Relaxed point defects in GaAl3O6 (P-1)

Each is one defect in a periodic cell, named by the atoms that it adds and removes. Nearby atoms may have rearranged, and its site needn't be the most stable one. Unless it was free, the lattice is the bulk crystal's, which may come from another functional.

One Al vacancy (Al35Ga12O72, charge +3), loosely relaxed in r2SCAN:
119
Lattice="-4.2164 7.3275 5.7724 -11.3399 -0.0012 -0.0014 2.9053 -2.9344 11.5453" pbc="T T T"
Al -7.08 0.037 1.751
Al -1.333 0.001 1.834
O -11.509 1.458 1.944
O -8.276 1.456 1.881
O -5.854 1.428 1.964
O -2.685 1.476 2.018
O -1.649 -0.019 3.719
O -7.059 3.21 3.701
O -4.092 0.001 3.843
O -12.874 2.914 3.783
O -9.842 3.162 3.828
O -7.341 -0.057 3.937
Al -2.93 1.478 3.884
Al -8.523 4.406 3.858
Al -2.865 4.391 3.936
O -4.052 2.932 3.962
O -8.352 1.038 4.315
Al -11.323 2.901 4.686
Al -5.634 2.986 4.711
Ga -11.29 5.81 4.687
Ga -5.665 5.871 4.72
Ga -5.593 0.028 4.83
Ga -0.807 -0.02 5.317
O -8.439 4.457 5.739
O -2.682 -1.336 5.784
O -8.421 1.229 5.751
O -2.674 1.34 5.798
O -11.275 1.497 5.755
O -5.765 1.569 5.755
O -11.382 4.319 5.766
O -5.682 4.373 5.784
O -2.727 4.454 5.801
O -14.097 7.273 5.788
O -8.447 7.271 5.766
Ga -8.412 2.933 6.724
Ga -2.772 2.926 6.806
Al -14.154 5.869 6.829
Al -8.504 5.871 6.808
Al -8.501 -0.178 6.883
Al -2.894 -0.002 6.953
Al -5.608 -1.488 7.627
Al 0.144 -1.524 7.638
O -4.472 0.002 7.61
Al -11.16 1.454 7.621
Al -5.599 1.487 7.617
O -9.99 2.887 7.637
Al -11.169 4.347 7.578
Al -5.549 4.412 7.613
O -10.097 5.876 7.627
O -10.04 -0.043 7.656
O -1.23 -0.027 7.658
O -4.386 2.918 7.669
O -6.967 5.833 7.75
O -4.368 5.873 7.657
O -6.973 -0.039 7.76
O -12.512 2.927 7.79
O -6.899 2.926 7.782
O -12.667 5.933 7.874
O -5.743 -1.466 9.541
O -0.057 -1.454 9.544
O -2.6 1.394 9.548
O -0.092 1.414 9.495
O -5.784 1.451 9.503
O -11.326 4.353 9.521
O -5.73 4.415 9.534
O -2.621 -1.46 9.63
O -8.264 1.464 9.628
Al -7.15 5.849 9.641
O -8.294 -1.475 9.692
Al -7.11 -0.015 9.713
Al -1.404 -0.047 9.715
Al -1.432 2.825 9.675
Al -7.097 2.922 9.71
O -2.583 4.331 9.666
O -8.274 4.393 9.716
Al -12.633 5.603 9.717
Al -4.173 4.407 10.444
Al -4.191 -1.484 10.459
Al 1.481 -1.475 10.505
Ga -9.855 1.442 10.514
Ga -4.191 1.448 10.483
Al -9.823 4.371 10.52
O 1.426 -2.884 11.54
O -9.912 -0.067 11.544
O -4.21 -0.069 11.509
O -1.303 0.015 11.545
O -1.28 2.811 11.515
O -9.923 2.961 11.541
O -4.221 2.986 11.488
O -12.697 5.827 11.517
O -9.938 5.797 11.531
O -4.153 5.795 11.523
O -6.971 0.054 11.551
O -6.959 2.89 11.552
Ga -6.998 -1.455 12.607
Ga -1.369 -1.493 12.588
Al -1.319 1.416 12.584
Al -7.01 1.467 12.585
Ga -12.686 4.294 12.578
Ga -7.001 4.409 12.577
O -2.918 1.456 13.333
Al -4.122 2.909 13.348
Al -9.785 -0.016 13.392
Al -4.146 -0.037 13.402
O -8.593 1.458 13.379
Al -9.779 2.919 13.385
O -8.62 4.411 13.425
O 0.192 1.434 13.543
O -5.46 1.483 13.474
O -5.417 4.42 13.544
O -2.929 4.356 13.462
O -11.121 4.391 13.57
O -9.984 2.899 15.272
O -6.798 2.96 15.342
O -4.317 2.967 15.256
O -1.14 2.914 15.406
Al -11.322 4.392 15.493
Al -5.64 4.398 15.46
O -8.446 4.409 17.242

One Al vacancy (Al35Ga12O72, charge -2, atomic moments summing to 0.9 μB), loosely relaxed in r2SCAN:
119
Lattice="-4.2164 7.3275 5.7724 -11.3399 -0.0012 -0.0014 2.9053 -2.9344 11.5453" pbc="T T T"
Ga -9.864 1.473 1.175
Al -1.347 0.006 1.844
Al -7.033 0.027 1.87
O -11.538 1.466 1.926
O -8.222 1.464 1.888
O -5.802 1.46 1.97
O -2.676 1.481 2.042
O -9.854 -0.255 3.615
O -7.145 -0.253 3.69
O -1.564 -0.011 3.747
O -9.916 3.204 3.694
O -7.07 3.183 3.723
O -12.874 2.946 3.782
O -4.045 0.005 3.897
Al -2.896 1.474 3.949
Al -8.535 4.329 3.887
Al -2.883 4.389 3.948
O -4.066 2.934 3.962
Ga -5.69 0.007 4.729
Ga 0.05 0.016 4.709
Al -11.291 2.952 4.667
Al -5.671 2.951 4.717
Ga -11.263 5.833 4.717
Ga -5.65 5.849 4.73
O -11.308 1.53 5.716
O -8.436 -1.42 5.782
O -2.751 -1.414 5.799
O -2.731 1.414 5.8
O -5.708 1.529 5.764
O -11.377 4.324 5.758
O -8.42 4.433 5.76
O -5.67 4.353 5.794
O -2.769 4.456 5.802
O -14.101 7.288 5.829
O -8.392 7.277 5.783
O -8.414 1.375 5.858
Al -8.463 -0.011 6.838
Al -2.801 0 6.829
Ga -8.47 2.896 6.773
Ga -2.799 2.937 6.824
Al -8.467 5.844 6.793
Al -14.129 5.868 6.847
Al -5.562 -1.459 7.633
Al 0.112 -1.464 7.605
O -10.049 -0.021 7.63
O -4.373 0.006 7.623
Al -11.203 1.465 7.591
Al -5.575 1.461 7.617
Al -11.22 4.401 7.595
Al -5.571 4.392 7.631
O -10.029 5.839 7.574
O -4.383 5.856 7.633
O -10.065 2.934 7.693
O -4.4 2.923 7.708
O -12.58 5.771 7.732
O -6.92 -0.043 7.797
O -1.256 -0.012 7.756
O -1.207 2.909 7.791
O -6.888 2.955 7.826
O -6.945 5.852 7.772
O -11.422 1.436 9.511
O -5.765 1.447 9.53
O -5.713 -1.461 9.581
O -0.041 -1.446 9.554
O -8.247 1.456 9.644
O -2.568 1.46 9.625
O -11.379 4.346 9.551
O -5.718 4.422 9.562
O -8.275 -1.472 9.717
O -2.6 -1.461 9.702
Al -1.413 -0.009 9.7
Al -7.097 2.932 9.725
Al -1.399 2.923 9.699
O -8.275 4.4 9.723
O -2.588 4.36 9.694
Al -12.708 5.849 9.682
Al -7.105 5.871 9.715
Al -7.082 -0.016 9.754
Al -4.17 -1.477 10.53
Al 1.491 -1.472 10.507
Ga -9.849 1.465 10.514
Ga -4.168 1.465 10.515
Al -9.857 4.41 10.499
Al -4.161 4.415 10.481
O -4.193 -2.915 11.517
O 1.434 -2.886 11.54
O -9.909 -0.059 11.536
O -4.186 -0.045 11.528
O -9.912 2.994 11.532
O -4.233 3.006 11.51
O -4.228 5.824 11.524
O -6.986 0.042 11.602
O -1.276 0.044 11.55
O -6.975 2.87 11.576
O -1.267 2.874 11.552
O -9.896 5.807 11.558
Ga -1.346 -1.47 12.589
Al -7.023 1.453 12.641
Al -1.343 1.458 12.581
Ga -12.679 4.391 12.582
Ga -7.015 4.393 12.601
O -2.907 1.488 13.33
Al -9.779 0.004 13.394
Al -4.124 -0.034 13.443
O -8.638 1.489 13.35
Al -9.79 2.937 13.389
Al -4.102 2.913 13.37
O -2.943 4.399 13.449
O -5.451 1.517 13.486
O 0.176 1.45 13.545
O -8.619 4.401 13.477
O -11.106 4.404 13.596
O -5.424 4.44 13.564
O -9.981 2.909 15.298
O -4.298 2.979 15.274
O -1.128 2.931 15.42
O -6.773 2.966 15.372
Al -11.304 4.393 15.529
Al -5.623 4.397 15.476

One Al vacancy (Al35Ga12O72, atomic moments summing to 2.6 μB), loosely relaxed in r2SCAN:
119
Lattice="-4.2164 7.3275 5.7724 -11.3399 -0.0012 -0.0014 2.9053 -2.9344 11.5453" pbc="T T T"
Al -1.368 0.006 1.845
Al -7 -0.011 1.871
O -8.27 1.47 1.914
O -11.546 1.469 1.957
O -5.83 1.464 1.96
O -2.687 1.482 2.042
O -9.86 -0.254 3.581
O -7.175 -0.218 3.691
O -1.58 -0.012 3.745
O -9.886 3.179 3.695
O -7.094 3.165 3.732
O -12.884 2.945 3.786
O -4.058 0.001 3.891
Al -2.911 1.469 3.947
Al -8.479 4.403 3.899
Al -2.894 4.396 3.95
O -4.078 2.931 3.972
Ga -5.689 -0.01 4.725
Ga 0.015 -0.011 4.696
Al -11.343 2.946 4.688
Al -5.674 2.956 4.731
Ga -11.285 5.858 4.732
Ga -5.642 5.86 4.736
O -11.263 1.513 5.694
O -11.355 4.328 5.745
O -8.44 -1.413 5.764
O -2.752 -1.415 5.794
O -8.42 1.407 5.808
O -2.731 1.412 5.796
O -5.797 1.518 5.766
O -8.422 4.441 5.761
O -5.676 4.361 5.798
O -2.765 4.454 5.801
O -14.095 7.285 5.82
O -8.402 7.282 5.781
Al -8.453 -0.025 6.834
Al -2.799 -0.003 6.828
Ga -8.45 2.939 6.81
Ga -2.8 2.934 6.823
Al -14.123 5.863 6.841
Al -8.459 5.856 6.798
Al -5.557 -1.465 7.626
Al 0.115 -1.462 7.6
O -10.037 -0.005 7.602
O -4.379 0.007 7.61
Al -11.21 1.456 7.593
Al -5.571 1.455 7.63
Al -11.213 4.387 7.594
Al -5.566 4.394 7.639
O -10.023 5.835 7.582
O -4.368 5.869 7.647
O -1.245 -0.008 7.746
O -10.056 2.917 7.674
O -4.406 2.917 7.691
O -12.57 5.776 7.726
O -6.927 -0.031 7.781
O -6.886 2.949 7.826
O -1.197 2.909 7.78
O -6.938 5.848 7.771
O -0.04 -1.439 9.548
O -11.422 1.435 9.505
O -5.761 1.442 9.532
O -11.373 4.345 9.542
O -5.715 -1.453 9.573
O -8.247 1.455 9.643
O -2.577 1.452 9.619
O -5.716 4.416 9.558
O -8.275 -1.466 9.716
O -2.604 -1.46 9.699
Al -7.087 -0.012 9.738
Al -1.411 -0.009 9.7
Al -7.096 2.928 9.729
Al -1.4 2.91 9.697
O -8.278 4.39 9.717
O -2.586 4.365 9.677
Al -12.701 5.816 9.674
Al -7.113 5.859 9.717
Al -4.173 -1.468 10.514
Al 1.488 -1.466 10.506
Ga -9.852 1.461 10.51
Ga -4.17 1.459 10.52
Al -9.852 4.391 10.506
Al -4.161 4.4 10.476
O -4.212 -2.888 11.543
O 1.436 -2.878 11.546
O -9.9 -0.056 11.546
O -1.265 2.876 11.546
O -9.897 2.976 11.548
O -4.227 2.998 11.513
O -4.216 5.816 11.513
O -4.207 -0.058 11.556
O -6.979 0.044 11.594
O -1.283 0.049 11.553
O -6.97 2.876 11.574
O -9.907 5.798 11.551
Ga -1.357 -1.465 12.587
Al -7.004 1.464 12.618
Al -1.331 1.465 12.581
Ga -12.675 4.391 12.575
Ga -7.015 4.397 12.6
Ga -7.031 -1.466 12.656
O -2.898 1.494 13.35
Al -9.801 0.002 13.396
Al -4.088 0.012 13.444
O -8.594 1.464 13.407
Al -9.781 2.937 13.401
Al -4.091 2.938 13.364
O -2.935 4.411 13.447
O -5.447 1.511 13.501
O 0.189 1.451 13.549
O -8.613 4.398 13.484
O -11.106 4.409 13.59
O -5.423 4.433 13.566
O -9.981 2.913 15.304
O -4.298 2.977 15.275
O -6.783 2.947 15.386
O -1.131 2.935 15.417
Al -11.311 4.399 15.509
Al -5.624 4.41 15.474

One Al vacancy (Al35Ga12O72, charge +2, atomic moments summing to 0.8 μB), loosely relaxed in r2SCAN:
119
Lattice="-4.2164 7.3275 5.7724 -11.3399 -0.0012 -0.0014 2.9053 -2.9344 11.5453" pbc="T T T"
Al -7.092 0.058 1.739
Al -1.328 0.007 1.824
O -8.281 1.447 1.893
O -11.514 1.45 1.943
O -5.855 1.43 1.979
O -2.69 1.473 2.019
O -1.652 -0.018 3.715
O -9.869 3.187 3.748
O -7.098 3.201 3.727
O -4.095 -0.002 3.848
O -12.875 2.915 3.788
Al -2.94 1.479 3.881
Al -8.495 4.438 3.86
Al -2.882 4.396 3.934
O -7.344 -0.065 3.952
O -4.063 2.928 3.965
O -8.388 0.964 4.336
Al -11.345 2.924 4.697
Al -5.653 2.99 4.707
Ga -11.289 5.827 4.681
Ga -5.654 5.866 4.71
Ga -5.592 0.03 4.841
Ga -0.765 -0.008 5.282
O -11.251 1.513 5.74
O -8.46 4.453 5.748
O -2.686 -1.345 5.78
O -8.407 1.227 5.764
O -2.668 1.343 5.793
O -5.754 1.573 5.761
O -11.374 4.331 5.762
O -5.677 4.374 5.784
O -2.739 4.451 5.802
O -14.104 7.27 5.787
O -8.447 7.274 5.767
Ga -8.405 2.943 6.744
Ga -2.778 2.925 6.806
Al -14.158 5.87 6.826
Al -8.514 5.871 6.805
Al -8.494 -0.182 6.895
Al -2.882 -0.006 6.936
Al -5.602 -1.494 7.634
Al 0.142 -1.525 7.636
O -10.045 -0.039 7.644
O -4.46 0 7.604
Al -11.161 1.456 7.623
Al -5.59 1.486 7.625
O -9.994 2.89 7.632
Al -11.172 4.357 7.575
Al -5.545 4.416 7.61
O -10.103 5.884 7.629
O -1.223 -0.02 7.652
O -4.385 2.92 7.678
O -6.974 5.835 7.749
O -4.37 5.878 7.662
O -6.961 -0.042 7.761
O -12.511 2.929 7.786
O -6.891 2.924 7.786
O -12.672 5.929 7.876
O -5.739 -1.465 9.544
O -0.058 -1.449 9.541
O -2.594 1.399 9.547
O -0.089 1.417 9.494
O -5.776 1.45 9.507
O -11.32 4.355 9.525
O -5.728 4.415 9.533
O -2.618 -1.462 9.628
O -8.261 1.46 9.618
Al -7.152 5.847 9.639
O -8.297 -1.476 9.681
Al -7.107 -0.019 9.72
Al -1.41 -0.047 9.718
Al -1.435 2.821 9.678
Al -7.094 2.915 9.714
O -2.58 4.333 9.665
O -8.274 4.389 9.708
Al -12.628 5.6 9.722
Al -4.17 4.403 10.442
Al -4.186 -1.473 10.466
Al 1.482 -1.476 10.502
Ga -9.848 1.439 10.511
Ga -4.179 1.446 10.497
Al -9.816 4.367 10.525
O -4.221 -2.913 11.463
O 1.422 -2.887 11.532
O -9.904 -0.069 11.54
O -4.201 -0.069 11.51
O -1.302 0.015 11.544
O -1.28 2.811 11.517
O -9.906 2.955 11.543
O -4.214 2.993 11.482
O -12.696 5.825 11.525
O -9.931 5.794 11.535
O -4.152 5.798 11.514
O -6.993 0.051 11.552
O -6.973 2.888 11.551
Ga -6.993 -1.46 12.612
Ga -1.381 -1.488 12.592
Al -1.337 1.414 12.591
Al -7.013 1.463 12.579
Ga -12.685 4.29 12.585
Ga -7.001 4.404 12.58
O -2.92 1.456 13.343
Al -4.109 2.903 13.344
Al -9.781 -0.023 13.387
Al -4.155 -0.039 13.406
O -8.584 1.445 13.403
Al -9.773 2.912 13.391
O -8.618 4.406 13.433
O 0.192 1.427 13.538
O -5.468 1.491 13.473
O -5.416 4.424 13.541
O -2.931 4.364 13.457
O -11.114 4.39 13.568
O -9.987 2.895 15.273
O -6.795 2.949 15.343
O -4.319 2.972 15.26
O -1.138 2.916 15.391
Al -11.329 4.387 15.495
Al -5.645 4.397 15.459
